Relaxed structures from a DFT study of atomic N adsorbed on a free sheet of graphene

They can include metastable forms and reference structures, such as a clean host or a free molecule. Learned potentials proposed many of the starting structures, and made any amorphous part.

A slab (C50N, net moment 1 μB), relaxed in r2SCAN+rVV10 with the first atom held:
51
Lattice="12.2736 0 0 -6.1368 10.6293 0 0 0 17" pbc="T T F"
C 0 0 5.001
C 2.454 0.006 4.979
C 4.908 0.008 5.003
C 7.363 0.007 5.048
C 2.45 1.427 4.998
C 4.906 1.424 4.993
C 3.682 2.134 4.982
C 6.135 2.132 5.024
C 6.13 3.547 5.012
C 3.684 3.55 4.978
C 2.461 4.263 5.01
C 4.908 4.259 4.979
C 2.457 5.677 5.023
C 4.909 5.675 4.984
C 3.686 6.385 4.993
C 6.141 6.382 5.001
C -3.682 7.809 5.01
C 1.228 7.802 5.049
C 3.684 7.801 5.002
C 6.138 7.803 4.98
C -4.91 8.512 4.974
C -2.455 8.513 5.023
C 0 8.511 5.05
C 2.456 8.51 5.024
C 4.911 8.507 4.989
C -4.909 9.927 4.972
C -2.456 9.931 4.992
C -0.001 9.928 5.025
C 2.455 9.927 5.047
C 4.91 9.925 5.016
C 9.82 0.004 5.072
C 0 1.415 5.079
C 7.36 1.423 5.077
C 1.232 2.13 5.062
C 1.236 3.555 5.084
C 7.356 4.254 5.087
C 7.36 5.679 5.068
C -3.682 6.394 5.087
C 1.231 6.386 5.078
C -1.229 7.806 5.078
C 9.828 1.419 5.185
C 8.582 2.138 5.188
C 11.054 2.091 5.223
C 8.551 3.536 5.228
C 0.041 4.273 5.226
C -2.462 5.718 5.229
C 0.01 5.671 5.189
C -1.237 6.391 5.19
C -1.176 3.52 5.515
C 9.768 4.288 5.517
N -1.84 3.902 6.761

A slab (C50N, net moment 1 μB), relaxed in r2SCAN+rVV10 with the first atom held:
51
Lattice="12.2736 0 0 -6.1368 10.6293 0 0 0 17" pbc="T T F"
C 0 0 5.001
C 4.902 0.043 4.738
C 4.903 1.46 4.733
C 6.127 2.168 4.732
C 6.128 3.585 4.736
C 4.905 4.295 4.747
C 7.357 5.712 4.738
C -3.691 6.421 4.733
C 6.13 6.417 4.75
C -3.69 7.836 4.736
C -1.237 7.841 4.747
C -2.463 8.545 4.74
C -0.012 9.963 4.747
C 2.451 0.04 4.829
C 7.354 0.042 4.779
C 2.455 1.464 4.846
C 7.35 1.456 4.765
C 3.68 2.172 4.767
C 8.575 2.164 4.842
C 3.676 3.587 4.778
C 8.579 3.588 4.821
C -2.463 4.304 4.84
C 2.45 4.295 4.833
C 7.36 4.292 4.755
C -2.463 5.719 4.764
C -0.009 5.715 4.832
C 2.448 5.712 4.804
C 4.903 5.711 4.759
C -1.236 6.423 4.777
C 1.219 6.421 4.803
C 3.675 6.42 4.781
C 1.218 7.838 4.779
C 3.674 7.837 4.807
C 6.129 7.835 4.784
C -4.918 8.539 4.772
C -0.01 8.547 4.758
C 2.446 8.546 4.806
C 4.903 8.542 4.84
C -2.467 9.966 4.759
C 2.443 9.962 4.836
C 1.229 3.58 4.948
C -0.017 4.3 4.946
C -4.917 9.954 4.853
C 9.801 0.048 4.953
C 9.77 1.446 4.989
C 1.26 2.183 4.99
C -1.243 3.628 4.985
C 4.911 9.957 4.957
C 0.044 1.431 5.285
C 10.986 2.199 5.28
N -0.623 1.821 6.526

A slab (C50N, net moment 3 μB), relaxed in r2SCAN+rVV10 with the first atom held:
51
Lattice="12.2736 0 0 -6.1368 10.6293 0 0 0 17" pbc="T T F"
C 0 0 5.001
C 2.455 0 5.003
C 4.909 0 5.003
C 7.364 0 5.004
C 9.819 0 5.003
C 0 1.417 5.002
C 2.455 1.417 5.004
C 4.91 1.417 5.005
C 7.364 1.417 5.005
C 9.819 1.417 5.004
C -1.227 2.126 5.003
C 1.227 2.126 5.003
C 3.682 2.126 5.005
C 6.137 2.126 5.006
C 8.591 2.126 5.005
C -1.227 3.543 5.003
C 1.227 3.543 5.003
C 3.682 3.543 5.006
C 6.137 3.543 5.007
C 8.592 3.543 5.005
C -2.455 4.252 5.003
C 0 4.252 5.001
C 2.455 4.252 5.004
C 4.909 4.252 5.006
C 7.364 4.252 5.006
C -2.455 5.669 5.001
C 0 5.669 4.998
C 2.455 5.669 5.003
C 4.909 5.669 5.006
C 7.364 5.669 5.005
C -3.682 6.378 5.003
C -1.228 6.378 4.997
C 1.227 6.378 4.999
C 3.682 6.378 5.004
C 6.137 6.378 5.005
C -3.682 7.795 5.002
C -1.228 7.795 4.997
C 1.227 7.795 4.998
C 3.682 7.795 5.003
C 6.137 7.795 5.004
C -4.91 8.503 5.003
C -2.455 8.503 5
C 0 8.504 4.998
C 2.455 8.503 5.002
C 4.909 8.503 5.003
C -4.909 9.921 5.002
C -2.455 9.921 5.002
C 0 9.921 5.002
C 2.455 9.921 5.003
C 4.909 9.921 5.002
N -0.076 7.089 7.927
